Relaxed point defects in HfSnNi (F-43m)

Each is one defect in a periodic cell, named by the atoms that it adds and removes. Nearby atoms may have rearranged, and its site needn't be the most stable one. Unless it was free, the lattice is the bulk crystal's, which may come from another functional.

One interstitial Hf atom (Hf37Ni36Sn36, charge +4), relaxed in r2SCAN+rVV10:
109
Lattice="0 -6.056 12.112 12.112 0 6.056 -6.056 12.112 0" pbc="T T T"
Sn -3.032 6.055 0.036
Ni 1.513 1.517 1.505
Ni -1.51 4.542 1.514
Sn 0.003 0 2.988
Hf 3.042 0.001 3.016
Hf 0.004 3.025 2.984
Sn 3.027 3.026 3.026
Hf -3.028 6.064 3.035
Sn -0.012 6.058 3.048
Hf 3.013 6.056 3.028
Sn -3.019 9.077 3.038
Hf -0.002 9.087 3.046
Sn 0.001 12.109 3.03
Ni 1.54 -1.532 4.521
Ni 4.547 1.516 4.541
Ni 1.528 4.558 4.528
Ni 4.533 7.567 4.541
Ni 1.515 10.597 4.543
Ni -1.51 1.515 4.597
Ni -1.511 7.577 4.557
Hf 0.123 -0.113 5.94
Sn 9.091 -0.005 6.033
Hf 9.091 3.016 6.047
Sn 0.079 3.119 5.973
Sn 3.07 0.009 6.055
Hf 6.076 0.003 6.055
Hf 3.07 3.026 6.058
Sn 6.066 3.018 6.062
Sn -3.028 6.093 6.063
Hf 0.003 6.104 6.066
Sn 3.026 6.058 6.061
Hf 6.044 6.054 6.063
Hf -3.014 9.094 6.062
Sn 0.004 9.107 6.064
Hf 3.029 9.083 6.056
Sn 6.052 9.078 6.054
Ni 4.551 -1.498 7.576
Hf -1.514 1.508 7.567
Ni 1.458 1.515 7.569
Ni 7.586 1.512 7.565
Ni -1.515 4.494 7.574
Ni 4.543 4.54 7.568
Ni -4.541 7.573 7.574
Ni 1.514 7.581 7.572
Ni 7.572 7.571 7.571
Ni 4.545 10.599 7.561
Hf 9.098 -0.001 9.038
Sn 9.091 3.025 9.049
Hf 0.002 -3.073 9.078
Sn 3.032 -3.009 9.081
Hf 6.059 -3.014 9.085
Hf 3.073 0.008 9.083
Sn 6.077 0.011 9.082
Sn 3.06 3.031 9.083
Hf 6.063 3.03 9.075
Hf -3.026 6.102 9.088
Sn -0.004 6.1 9.085
Hf 3.035 6.069 9.085
Sn 6.048 6.062 9.076
Sn 3.034 9.085 9.08
Hf 6.059 9.076 9.073
Sn 0.083 -0.085 9.168
Sn -3.117 3.114 9.163
Hf 0.107 3.145 9.197
Ni -1.519 1.512 10.542
Ni 1.529 -1.528 10.613
Ni 7.555 -1.528 10.581
Ni 4.54 1.511 10.598
Ni -4.559 4.556 10.612
Ni 1.529 4.566 10.619
Ni 7.55 4.563 10.578
Ni -1.518 7.582 10.597
Ni 4.542 7.569 10.599
Sn 9 -0.086 12.026
Hf 8.975 3.146 12.003
Hf 9.085 -3.073 12.111
Sn -0.004 -3.033 12.094
Hf 3.03 -3.031 12.115
Sn 6.052 -3.028 12.114
Sn 3.008 0.003 12.115
Hf 6.012 -0.002 12.116
Sn -0.013 3.027 12.15
Hf 3.018 3.024 12.124
Sn 6.02 3.019 12.112
Sn 3.033 6.046 12.12
Hf 6.048 6.05 12.111
Sn -3.027 6.058 12.111
Hf -0.001 6.068 12.123
Sn 6.056 9.05 12.11
Hf -0.007 0.001 12.156
Hf -3.027 3.025 12.153
Ni 7.569 -4.546 13.625
Ni 4.532 -1.512 13.623
Ni 10.601 -1.459 13.624
Ni 1.498 1.51 13.633
Ni 7.624 1.51 13.624
Ni -1.517 4.543 13.629
Ni 4.536 4.527 13.627
Sn 9.084 -3.067 15.129
Hf 6.046 -3.04 15.139
Sn 6.015 -0.004 15.139
Sn 3.004 3.019 15.144
Hf 6.009 3.016 15.14
Hf 3.026 6.038 15.137
Sn 6.052 6.035 15.128
Hf 8.968 -0.118 15.256
Ni 10.603 -4.549 16.639
Ni 7.548 -1.538 16.674
Hf 6.056 6.055 18.153

Sn in place of one Ni atom (Hf36Ni35Sn37, charge +4), relaxed in r2SCAN+rVV10:
108
Lattice="0 -6.056 12.112 12.112 0 6.056 -6.056 12.112 0" pbc="T T T"
Sn 1.517 1.514 1.514
Ni -1.517 4.538 1.524
Hf -3.031 6.037 3.029
Sn -0.001 6.107 3.029
Sn -3.03 9.03 3.017
Hf 0.004 9.1 3.04
Sn -0.131 -0.127 3.15
Hf 3.168 -0.138 3.167
Hf -0.141 3.164 3.171
Sn 3.149 3.156 3.152
Ni 1.524 -1.516 4.537
Ni -1.521 1.52 4.546
Ni 4.538 1.505 4.543
Ni 1.5 4.546 4.548
Ni -1.512 7.571 4.539
Ni 4.537 7.567 4.537
Ni 1.513 10.601 4.542
Sn -3.026 6.05 6.03
Sn 9.08 6.031 6.049
Sn 6.054 9.026 6.048
Hf -3.015 9.081 6.039
Hf 0.001 0.003 6.108
Sn 3.016 0.001 6.109
Hf 6.041 -0.011 6.059
Sn 9.032 -0.003 6.055
Sn -0.007 3.027 6.113
Hf 3.016 3.026 6.113
Sn 6.03 3.024 6.057
Hf 9.03 3.015 6.059
Hf 6.053 6.036 6.055
Hf -0.004 6.062 6.063
Sn 3.026 6.055 6.059
Sn 0 9.083 6.056
Hf 3.023 9.076 6.05
Ni -4.533 7.573 7.542
Ni 4.539 -1.514 7.569
Ni 1.509 1.514 7.597
Ni 7.542 1.506 7.567
Ni -1.519 4.547 7.571
Ni 4.529 4.534 7.573
Ni 7.571 7.544 7.565
Ni 1.512 7.573 7.565
Ni 4.539 10.592 7.555
Hf 0.014 -3.031 9.031
Sn 3.029 -3.029 9.031
Hf -3.025 6.058 9.028
Sn -0.008 0.002 9.108
Hf 3.029 0.004 9.104
Sn 6.03 -0.004 9.089
Hf 9.029 -0.004 9.08
Sn -3.027 3.024 9.082
Hf -0.001 3.033 9.106
Sn 3.017 3.032 9.111
Hf 6.033 3.021 9.088
Sn 9.026 3.015 9.082
Sn 6.051 6.029 9.073
Sn 0.003 6.056 9.082
Hf 3.027 6.058 9.081
Hf 6.06 9.027 9.073
Hf 0.008 9.088 9.077
Sn 3.026 9.08 9.081
Ni 1.523 -1.511 10.603
Ni 7.572 -1.509 10.592
Ni -1.517 1.515 10.61
Ni 4.537 1.52 10.606
Ni -4.549 4.539 10.593
Ni 7.565 4.534 10.593
Ni 1.518 4.556 10.606
Ni -1.507 7.582 10.592
Ni 4.552 7.567 10.583
Sn -0.126 -2.905 11.988
Hf 3.174 -2.887 11.974
Sn -2.9 5.933 11.982
Sn 6.113 -3.023 12.111
Hf 9.108 -3.027 12.107
Hf 6.062 0.009 12.109
Sn 9.082 -0.004 12.114
Hf 0.003 0.054 12.125
Sn 3.026 0.056 12.123
Hf -3.03 2.974 12.113
Sn 6.056 3.026 12.111
Hf 9.075 3.03 12.116
Sn 0.001 3.052 12.116
Hf 3.034 3.052 12.12
Hf 0.058 6.067 12.115
Sn 3.055 6.066 12.107
Hf 6.065 6.051 12.089
Sn 6.061 9.082 12.088
Ni 7.599 -4.537 13.627
Ni 4.548 -1.508 13.618
Ni 10.611 -1.512 13.625
Ni 1.512 1.542 13.634
Ni 7.569 1.515 13.625
Ni -1.511 4.546 13.636
Ni 4.551 4.547 13.62
Hf 6.111 -3.028 15.136
Sn 9.109 -3.022 15.137
Sn 6.059 -0.001 15.142
Hf 9.08 0.003 15.136
Hf 3.027 0.055 15.143
Hf 6.054 3.023 15.131
Sn 3.033 3.052 15.142
Sn 0.054 6.067 15.137
Hf 3.049 6.054 15.135
Sn 6.067 6.057 15.083
Ni 10.604 -4.553 16.651
Ni 7.569 -1.526 16.652
Hf 5.923 5.916 18.03

One interstitial Ni atom (Hf36Ni37Sn36, charge +2, atomic moments summing to 1.8 μB), relaxed in r2SCAN+rVV10:
109
Lattice="0 -6.056 12.112 12.112 0 6.056 -6.056 12.112 0" pbc="T T T"
Ni 1.512 1.515 1.512
Ni -1.514 4.542 1.512
Sn 0.001 -0.001 3.017
Hf 3.033 -0.002 3.023
Hf 0.004 3.031 3.012
Sn 3.029 3.027 3.024
Hf -3.029 6.059 3.026
Sn -0.005 6.057 3.03
Sn -3.025 9.079 3.027
Hf -0.001 9.082 3.032
Sn 0.001 12.11 3.028
Ni 1.526 -1.524 4.53
Ni 4.541 1.512 4.542
Ni 1.522 4.552 4.531
Ni -1.514 7.568 4.547
Ni 4.539 7.57 4.538
Ni 1.513 10.598 4.541
Ni -1.514 1.515 4.57
Hf 0.043 -0.042 6.012
Sn 9.084 -0.001 6.048
Sn 0.034 3.064 6.019
Sn 3.035 0 6.052
Hf 6.061 0 6.056
Hf 3.044 3.031 6.05
Sn 6.056 3.023 6.058
Hf 9.086 3.022 6.055
Sn -3.032 6.061 6.054
Hf 0.004 6.07 6.054
Sn 3.027 6.058 6.055
Hf 6.051 6.054 6.057
Sn 9.08 6.053 6.061
Hf -3.021 9.083 6.056
Sn 0 9.09 6.055
Hf 3.027 9.084 6.055
Sn 6.051 9.083 6.055
Ni 4.541 -1.509 7.57
Ni -1.507 1.513 7.567
Ni 1.482 1.515 7.569
Ni 7.575 1.513 7.57
Ni -1.515 4.508 7.569
Ni 4.538 4.54 7.569
Ni -4.542 7.57 7.569
Ni 1.51 7.571 7.569
Ni 7.57 7.569 7.565
Ni 4.541 10.601 7.568
Hf 0.005 -3.042 9.086
Sn 3.029 -3.025 9.081
Hf 6.054 -3.027 9.081
Sn 0.034 -0.033 9.119
Hf 3.043 -0.003 9.086
Sn 6.058 0.003 9.08
Hf 9.082 -0.006 9.069
Sn 3.034 3.032 9.085
Hf 6.055 3.027 9.078
Sn 9.082 3.03 9.074
Sn -3.066 3.062 9.115
Hf 0.044 3.07 9.129
Hf -3.031 6.069 9.087
Sn -0.001 6.062 9.085
Hf 3.031 6.062 9.085
Sn 6.051 6.059 9.079
Sn 3.027 9.083 9.08
Hf 6.056 9.081 9.078
Ni 1.523 -1.523 10.606
Ni 7.56 -1.523 10.587
Ni -1.516 1.514 10.568
Ni 4.54 1.514 10.596
Ni -4.553 4.552 10.605
Ni 1.524 4.553 10.609
Ni 7.558 4.552 10.586
Ni -1.516 7.569 10.594
Ni 4.542 7.574 10.599
Sn -0.002 -3.03 12.107
Hf 3.031 -3.031 12.113
Sn 6.053 -3.031 12.11
Hf 9.083 -3.04 12.109
Hf 0.002 -0.004 12.126
Sn 3.023 0.001 12.112
Hf 6.042 -0.006 12.107
Sn 9.048 -0.033 12.075
Hf -3.033 3.031 12.125
Sn -0.002 3.031 12.12
Hf 3.028 3.026 12.117
Sn 6.044 3.029 12.107
Hf 9.039 3.066 12.069
Sn -3.029 6.057 12.112
Hf 0.002 6.06 12.116
Sn 3.03 6.055 12.114
Hf 6.052 6.057 12.111
Sn 6.058 9.077 12.108
Ni 7.572 -4.541 13.626
Ni 4.541 -1.512 13.623
Ni 10.6 -1.48 13.625
Ni 1.507 1.514 13.625
Ni 7.595 1.513 13.623
Ni -1.513 4.54 13.623
Ni 4.542 4.537 13.625
Hf 6.054 -3.034 15.139
Sn 9.081 -3.035 15.138
Hf 3.026 0.002 15.137
Sn 6.044 -0.003 15.14
Sn 3.019 3.027 15.14
Hf 6.04 3.028 15.142
Hf 3.03 6.052 15.139
Sn 6.052 6.052 15.136
Hf 9.041 -0.041 15.179
Ni 10.599 -4.54 16.647
Ni 7.558 -1.525 16.662
Hf 12.11 -6.054 18.165

One interstitial Ni atom (Hf36Ni37Sn36, charge +4), relaxed in r2SCAN+rVV10:
109
Lattice="0 -6.056 12.112 12.112 0 6.056 -6.056 12.112 0" pbc="T T T"
Ni 1.512 1.515 1.511
Ni -1.515 4.541 1.511
Sn 0.004 0.002 3.017
Hf 3.034 -0.005 3.022
Hf 0.003 3.029 3.01
Sn 3.03 3.03 3.025
Hf -3.029 6.054 3.022
Sn -0.003 6.06 3.03
Sn -3.023 9.081 3.026
Hf -0.002 9.076 3.032
Ni 1.527 -1.525 4.53
Ni 4.542 1.511 4.541
Ni 1.521 4.55 4.532
Ni -1.514 7.564 4.548
Ni 4.538 7.57 4.538
Ni 1.514 10.596 4.541
Ni -1.513 1.515 4.572
Hf 0.046 -0.034 6.015
Sn 3.04 0.002 6.05
Sn 9.086 0.003 6.047
Sn 0.037 3.066 6.017
Sn -6.051 9.082 6.049
Hf 6.063 -0.005 6.055
Hf 3.047 3.029 6.051
Sn 6.059 3.027 6.057
Hf 9.086 3.018 6.055
Sn -3.03 6.059 6.05
Hf 0.007 6.067 6.052
Sn 3.03 6.061 6.055
Hf 6.051 6.051 6.055
Sn 9.079 6.054 6.06
Hf -3.018 9.08 6.056
Sn 0.002 9.092 6.054
Hf 3.028 9.079 6.054
Sn 6.053 9.086 6.055
Ni 4.543 -1.511 7.57
Ni -1.507 1.507 7.56
Ni 1.49 1.515 7.569
Ni 7.577 1.511 7.569
Ni -1.515 4.5 7.569
Ni 4.54 4.54 7.568
Ni -4.541 7.569 7.567
Ni 1.51 7.568 7.569
Ni 7.571 7.569 7.565
Ni 4.543 10.6 7.567
Hf 0.007 -3.047 9.086
Sn 3.032 -3.022 9.082
Sn 0.038 -0.025 9.122
Hf 3.046 -0.007 9.083
Sn 6.062 0.007 9.081
Hf 9.083 -0.012 9.066
Sn 3.039 3.038 9.087
Hf 6.056 3.022 9.075
Sn 9.083 3.034 9.074
Sn -3.065 3.065 9.114
Hf 0.047 3.057 9.127
Hf -3.031 6.065 9.087
Sn 0.003 6.061 9.086
Hf 3.033 6.059 9.084
Sn 6.052 6.062 9.078
Hf -0.001 9.08 9.079
Sn 3.029 9.085 9.08
Hf 6.057 9.078 9.076
Ni 1.522 -1.522 10.605
Ni 7.561 -1.525 10.587
Ni -1.518 1.515 10.569
Ni 4.54 1.512 10.595
Ni -4.552 4.551 10.602
Ni 1.524 4.551 10.608
Ni 7.559 4.55 10.585
Ni -1.515 7.568 10.592
Ni 4.543 7.573 10.599
Sn -0.001 -3.027 12.108
Hf 3.032 -3.035 12.113
Sn 6.055 -3.028 12.111
Hf 9.082 -3.044 12.107
Hf -0.001 -0.009 12.128
Sn 3.023 0.005 12.113
Hf 6.039 -0.012 12.107
Sn 9.048 -0.028 12.072
Hf -3.033 3.028 12.125
Sn -0.001 3.036 12.12
Hf 3.024 3.021 12.115
Sn 6.042 3.034 12.104
Hf 9.034 3.05 12.069
Sn -3.027 6.06 12.114
Hf 0.003 6.057 12.117
Sn 3.03 6.059 12.113
Hf 6.05 6.051 12.109
Ni 7.574 -4.542 13.626
Ni 4.54 -1.514 13.622
Ni 10.603 -1.474 13.625
Ni 1.505 1.513 13.624
Ni 7.588 1.512 13.622
Ni -1.513 4.539 13.623
Ni 4.541 4.538 13.623
Sn 6.059 -6.055 15.139
Hf 6.053 -3.038 15.138
Sn 9.081 -3.027 15.139
Hf 3.025 -0.001 15.135
Sn 6.043 -0.001 15.141
Sn 3.02 3.031 15.139
Hf 6.038 3.024 15.138
Hf 3.029 6.047 15.137
Sn 6.052 6.055 15.135
Hf 9.038 -0.031 15.176
Ni 10.6 -4.54 16.644
Ni 7.559 -1.526 16.66
Hf 6.054 6.055 18.163

Sn in place of one Ni atom (Hf36Ni35Sn37, charge +3, atomic moments summing to 0.8 μB), relaxed in r2SCAN+rVV10:
108
Lattice="0 -6.056 12.112 12.112 0 6.056 -6.056 12.112 0" pbc="T T T"
Sn 1.506 1.538 1.523
Ni -1.521 4.542 1.52
Hf -3.03 6.036 3.03
Sn 0 6.109 3.029
Sn -3.029 9.03 3.017
Hf 0.004 9.101 3.039
Sn -0.128 -0.13 3.15
Hf 3.161 -0.136 3.158
Hf -0.155 3.178 3.184
Sn 3.15 3.16 3.156
Ni 1.527 -1.521 4.538
Ni 4.537 1.504 4.542
Ni -1.512 7.571 4.539
Ni 4.538 7.567 4.537
Ni 1.515 10.601 4.542
Ni -1.524 1.515 4.55
Ni 1.504 4.55 4.552
Sn -3.025 6.047 6.03
Sn 6.054 9.028 6.047
Hf -3.015 9.08 6.039
Hf -0.001 0.002 6.106
Sn 3.017 -0.002 6.104
Hf 6.042 -0.012 6.057
Sn 9.039 -0.005 6.053
Sn -0.007 3.027 6.113
Hf 3.016 3.026 6.113
Sn 6.03 3.024 6.054
Hf 9.031 3.015 6.06
Hf 6.054 6.036 6.054
Hf -0.004 6.061 6.062
Sn 3.028 6.055 6.058
Sn 0 9.083 6.054
Hf 3.023 9.076 6.05
Ni -4.533 7.57 7.542
Ni 4.539 -1.515 7.566
Ni 1.51 1.513 7.596
Ni 7.542 1.505 7.566
Ni -1.518 4.546 7.573
Ni 4.53 4.534 7.572
Ni 7.571 7.545 7.565
Ni 1.513 7.573 7.565
Ni 4.54 10.589 7.554
Hf 0.015 -3.031 9.029
Sn 3.03 -3.03 9.031
Hf -3.024 6.056 9.032
Hf 6.062 -3.024 9.078
Sn -0.008 0.001 9.107
Hf 3.03 0.002 9.102
Sn 6.031 -0.007 9.088
Hf 9.033 -0.004 9.081
Sn -3.027 3.024 9.081
Hf -0.002 3.033 9.106
Sn 3.018 3.032 9.11
Hf 6.034 3.02 9.087
Sn 9.024 3.015 9.083
Sn 6.051 6.028 9.074
Sn 0.003 6.054 9.083
Hf 3.026 6.058 9.082
Hf 6.06 9.027 9.073
Sn 3.026 9.081 9.082
Ni 1.525 -1.508 10.599
Ni 7.573 -1.511 10.592
Ni -1.517 1.515 10.608
Ni 4.538 1.519 10.604
Ni -4.553 4.533 10.589
Ni 7.562 4.534 10.592
Ni 1.52 4.554 10.604
Ni -1.505 7.579 10.587
Ni 4.552 7.565 10.583
Sn -0.126 -2.899 11.983
Hf 3.176 -2.887 11.97
Sn -2.906 5.932 11.983
Sn 6.111 -3.025 12.108
Hf 9.106 -3.027 12.107
Hf 6.062 0.007 12.108
Sn 9.081 -0.007 12.113
Hf 0.002 0.055 12.123
Sn 3.026 0.054 12.121
Hf -3.029 2.977 12.11
Sn 6.056 3.026 12.109
Hf 9.079 3.031 12.114
Sn 0.002 3.053 12.115
Hf 3.035 3.052 12.118
Hf 0.054 6.065 12.111
Sn 3.054 6.063 12.105
Hf 6.065 6.05 12.089
Sn 6.061 9.081 12.087
Ni 7.597 -4.538 13.626
Ni 4.549 -1.507 13.619
Ni 10.609 -1.514 13.625
Ni 1.513 1.544 13.632
Ni 7.569 1.514 13.623
Ni -1.511 4.541 13.636
Ni 4.551 4.547 13.619
Hf 6.11 -3.029 15.134
Sn 9.108 -3.021 15.138
Sn 6.059 -0.002 15.142
Hf 9.081 0.004 15.135
Hf 3.027 0.055 15.143
Hf 6.054 3.022 15.13
Sn 3.034 3.053 15.142
Sn 0.049 6.063 15.136
Hf 3.047 6.055 15.135
Sn 6.066 6.054 15.087
Ni 10.604 -4.553 16.65
Ni 7.569 -1.526 16.651
Hf 5.932 5.919 18.035
Sn 9.08 -0.024 18.158

One Hf vacancy (Hf35Ni36Sn36, charge -4), relaxed in r2SCAN+rVV10:
107
Lattice="0 -6.056 12.112 12.112 0 6.056 -6.056 12.112 0" pbc="T T T"
Ni -1.508 4.543 1.507
Ni 1.599 1.598 1.594
Sn 0.005 -0.002 2.88
Hf 3.019 0.014 3.013
Sn 6.053 0.003 3.029
Hf 0.018 3.013 3.008
Sn 0 6.049 3.025
Hf -3.027 6.057 3.025
Hf 3.033 6.069 3.033
Sn -3.033 9.087 3.023
Hf 0 9.087 3.027
Sn 3.053 3.055 3.052
Ni 1.515 -1.509 4.54
Ni -1.503 1.512 4.532
Ni -1.512 7.569 4.543
Ni 4.545 7.58 4.55
Ni 1.515 10.605 4.547
Ni 4.563 1.527 4.556
Ni 1.524 4.558 4.554
Hf 0.009 -0.001 6.01
Sn 3.047 0.001 6.044
Hf -3.021 3.025 6.042
Sn 0.009 3.023 6.041
Hf 9.103 3.018 6.042
Hf 6.103 0.006 6.057
Sn 9.23 0.004 6.055
Hf 3.039 3.033 6.06
Sn 6.07 3.05 6.061
Sn -3.031 6.055 6.062
Hf 0.001 6.057 6.055
Sn 3.032 6.071 6.064
Hf 6.057 6.102 6.063
Hf -3.03 9.085 6.055
Sn 0.006 9.087 6.056
Hf 3.043 9.104 6.072
Sn 6.057 9.229 6.059
Ni 4.548 -1.513 7.568
Ni 1.525 1.512 7.562
Ni 7.575 1.516 7.567
Ni -1.502 4.533 7.554
Ni 4.544 4.55 7.579
Ni -4.548 7.565 7.568
Ni 1.498 7.558 7.58
Ni 7.565 7.571 7.569
Ni 4.46 10.517 7.653
Hf -0.013 -3.046 9.095
Sn 3.019 -3.035 9.083
Hf 6.043 -3.033 9.088
Sn 0.005 -0.015 9.06
Hf 3.032 -0.008 9.082
Sn 6.063 0.002 9.08
Hf 9.104 -0.01 9.066
Sn -3.006 3.004 9.056
Hf 0.004 3.019 9.078
Sn 3.029 3.026 9.085
Hf 6.067 3.031 9.086
Sn 9.091 3.027 9.076
Hf -3.046 6.043 9.099
Sn -0.016 6.045 9.088
Hf 3.023 6.053 9.094
Sn 6.054 6.067 9.102
Sn 3 9.06 9.108
Hf 6.043 9.1 9.072
Ni -4.46 4.46 10.516
Ni 1.511 -1.516 10.595
Ni 7.552 -1.518 10.604
Ni -1.5 1.496 10.585
Ni 4.542 1.516 10.597
Ni 1.506 4.533 10.6
Ni 7.569 4.544 10.602
Ni -1.523 7.562 10.602
Ni 4.529 7.558 10.617
Sn 0 -3.174 12.108
Hf 3.01 -3.045 12.124
Sn 6.036 -3.03 12.112
Hf 9.077 -3.03 12.112
Sn -3.028 0.003 12.109
Hf 0.001 -0.044 12.105
Sn 3.023 -0.007 12.109
Hf 6.056 0.002 12.112
Sn 9.085 -0.002 12.091
Hf -3.043 3.04 12.098
Sn -0.013 3.01 12.11
Hf 3.026 3.027 12.121
Sn 6.054 3.032 12.118
Sn -3.178 6.052 12.113
Hf -0.045 6.05 12.113
Sn 3.004 6.05 12.126
Sn 6.053 9.083 12.108
Hf 6.05 6.056 12.155
Ni 7.548 -4.536 13.617
Ni 4.55 -1.495 13.631
Ni 10.594 -1.505 13.603
Ni 1.512 1.509 13.624
Ni 7.576 1.507 13.607
Ni -1.515 4.543 13.622
Ni 4.54 4.546 13.629
Hf 6.058 -3.02 15.143
Sn 9.058 -3.002 15.114
Sn 6.056 0.021 15.141
Hf 9.088 0 15.132
Sn 3.028 3.035 15.146
Hf 6.069 3.048 15.157
Hf 3.039 6.071 15.157
Sn 6.052 6.056 15.283
Ni 10.514 -4.458 16.57
Ni 7.561 -1.491 16.648

Ni in place of one Sn atom (Hf36Ni37Sn35, charge -4), relaxed in r2SCAN+rVV10:
108
Lattice="0 -6.056 12.112 12.112 0 6.056 -6.056 12.112 0" pbc="T T T"
Ni 1.456 1.461 1.456
Ni -1.494 4.559 1.505
Sn 0 -0.002 3.015
Hf 3.031 0.252 3.028
Hf 0.246 3.033 3.026
Ni 3.027 3.027 3.03
Hf 3.031 5.81 3.023
Hf -3.016 6.076 3.023
Sn -0.004 6.068 3.039
Hf 0.002 9.082 3.019
Sn -3.028 9.165 3.034
Sn 0.001 12.1 3.04
Ni -1.485 1.514 4.547
Ni 4.551 7.545 4.539
Ni -1.533 7.597 4.546
Ni 1.53 10.572 4.537
Ni 1.507 -1.491 4.553
Ni 4.604 1.457 4.598
Ni 1.46 4.601 4.595
Hf 3.035 3.028 5.807
Hf 0.02 0.018 6.045
Hf -3.01 3.034 6.048
Hf 6.047 6.038 6.037
Hf 3.035 9.066 6.045
Sn 6.054 9.066 6.048
Sn -0.004 -3.015 6.058
Sn 3.045 -0.004 6.064
Hf 6.077 -0.019 6.073
Sn 9.085 -0.01 6.05
Sn 0.001 3.044 6.061
Sn 6.069 3.013 6.058
Hf 9.09 3.036 6.055
Sn -3.034 6.069 6.061
Hf -0.014 6.074 6.072
Sn 3.018 6.055 6.058
Hf -3.035 9.098 6.077
Sn -0.002 9.083 6.064
Ni 4.56 4.55 7.548
Ni 4.542 -1.528 7.597
Ni 1.509 1.508 7.551
Ni 7.601 1.517 7.583
Ni -1.523 4.552 7.584
Ni -4.552 7.577 7.58
Ni 1.513 7.577 7.587
Ni 7.577 7.578 7.569
Ni 4.538 10.58 7.564
Sn 3.038 3.028 9.001
Hf -0.016 -3.023 9.093
Hf 6.053 -3.031 9.101
Sn 0.001 0 9.082
Hf 3.023 0.002 9.084
Sn 6.067 0.003 9.082
Hf 9.105 0.009 9.087
Sn -3.025 3.026 9.083
Hf 0.013 3.023 9.078
Hf 6.082 3.037 9.071
Sn 9.165 3.04 9.082
Hf 3.036 6.048 9.077
Hf -3.029 6.066 9.098
Sn -0.004 6.06 9.098
Sn 6.062 6.06 9.07
Sn 3.032 9.08 9.085
Hf 6.066 9.091 9.087
Sn 3.016 -3.029 9.163
Ni 1.5 -1.505 10.615
Ni 7.59 -1.509 10.591
Ni -1.508 1.512 10.599
Ni 4.55 1.534 10.571
Ni -4.548 4.527 10.586
Ni 1.517 4.537 10.588
Ni 7.583 4.555 10.592
Ni -1.512 7.564 10.624
Ni 4.548 7.566 10.601
Sn -0.01 -3.04 12.106
Sn 6.06 -3.018 12.109
Hf 9.08 -3.031 12.12
Sn -3.026 0 12.111
Hf 0.018 -0.013 12.125
Sn 3.044 0.005 12.099
Hf 6.077 0.018 12.092
Sn 9.102 0.006 12.109
Hf -3.02 3.031 12.119
Sn 0.002 3.028 12.111
Hf 3.028 3.019 12.091
Sn 6.064 3.034 12.098
Sn -3.042 6.05 12.11
Hf -0.012 6.067 12.128
Sn 3.017 6.051 12.105
Hf 6.056 6.059 12.109
Hf 3.027 -3.026 12.357
Ni 7.551 -4.554 13.618
Ni 4.601 -1.458 13.567
Ni 10.592 -1.514 13.63
Ni 1.51 1.496 13.609
Ni 7.589 1.527 13.616
Ni 4.539 4.532 13.613
Ni -1.506 4.56 13.616
Hf 5.819 -3.03 15.141
Sn 9.006 -3.037 15.138
Sn 6.064 0 15.121
Hf 9.083 -0.007 15.144
Sn 3.029 2.948 15.125
Hf 6.051 3.016 15.135
Hf 3.018 6.036 15.129
Sn 6.045 6.05 15.132
Ni 10.576 -4.546 16.634
Ni 7.556 -1.506 16.658
Hf 6.041 6.038 18.15
